Relaxed surfaces of IRb3SrO6 (C2/c)

Miller indices refer to the conventional cell with roughly a = 10.8 Å, b = 10.6 Å, c = 13.3 Å, beta = 145.5°. A slab's termination, or an adsorbate's site, needn't be the most stable one. Unless it was free, the lattice is the bulk crystal's, which may come from another functional.

A (10-1) slab (6 I, 36 O, 18 Rb and 6 Sr atoms), relaxed in r2SCAN with the first 26 atoms held:
66
Lattice="7.684 0 0 0 10.7052 0 0 0 31.2467" pbc="T T F"
Rb 3.811 0.008 13.066
Sr 7.653 1.194 13.066
Sr 3.811 4.158 13.066
Rb 7.653 5.344 13.066
O 2.523 6.237 13.968
O 6.365 9.821 13.968
O 5.591 1.557 14.628
O 1.749 3.796 14.628
Rb 5.143 7.349 14.855
Rb 1.301 8.709 14.855
O 0.229 0.615 15.512
O 4.071 4.738 15.512
I 6.11 0 15.623
I 2.268 5.353 15.623
O 0.464 5.967 15.735
O 4.306 10.091 15.735
Rb 3.235 1.996 16.392
Rb 7.077 3.356 16.392
O 2.787 6.91 16.618
O 6.629 9.148 16.618
O 5.855 0.884 17.279
O 2.013 4.468 17.279
Rb 4.567 5.361 18.181
Sr 0.725 6.547 18.181
Sr 4.567 9.511 18.181
Rb 0.725 10.697 18.181
Rb 7.03 0.54 7.916
Sr 7.253 7.168 8.668
O 1.702 0.946 8.885
O 5.969 4.375 8.894
O 0.659 9.153 9.422
O 5.09 6.84 9.518
Rb 4.332 1.947 9.787
Rb 0.879 3.447 9.908
O 3.179 9.995 10.389
O 3.683 4.639 10.485
I 5.475 5.234 10.476
O 7.335 5.932 10.549
I 1.445 10.659 10.454
O 7.326 0.653 10.59
Rb 2.616 7.323 11.042
Rb 6.175 8.79 11.442
O 1.999 1.478 11.541
O 5.949 3.714 11.546
O 5.122 6.146 12.116
O 1.125 9.742 12.086
O 7.098 4.559 19.13
O 3.411 0.963 19.16
O 6.27 6.991 19.701
O 2.537 9.227 19.706
Rb 6.045 1.916 19.805
Rb 1.92 3.382 20.204
O 4.884 4.773 20.697
O 4.893 10.052 20.656
I 3.091 0.046 20.793
I 6.745 5.472 20.771
O 0.853 6.066 20.762
O 1.357 0.71 20.858
Rb 3.657 7.258 21.338
Rb 0.204 8.758 21.46
O 7.13 3.865 21.729
O 3.877 1.552 21.824
O 6.251 6.33 22.353
O 2.834 9.759 22.361
Sr 4.967 3.537 22.578
Rb 5.19 10.165 23.33
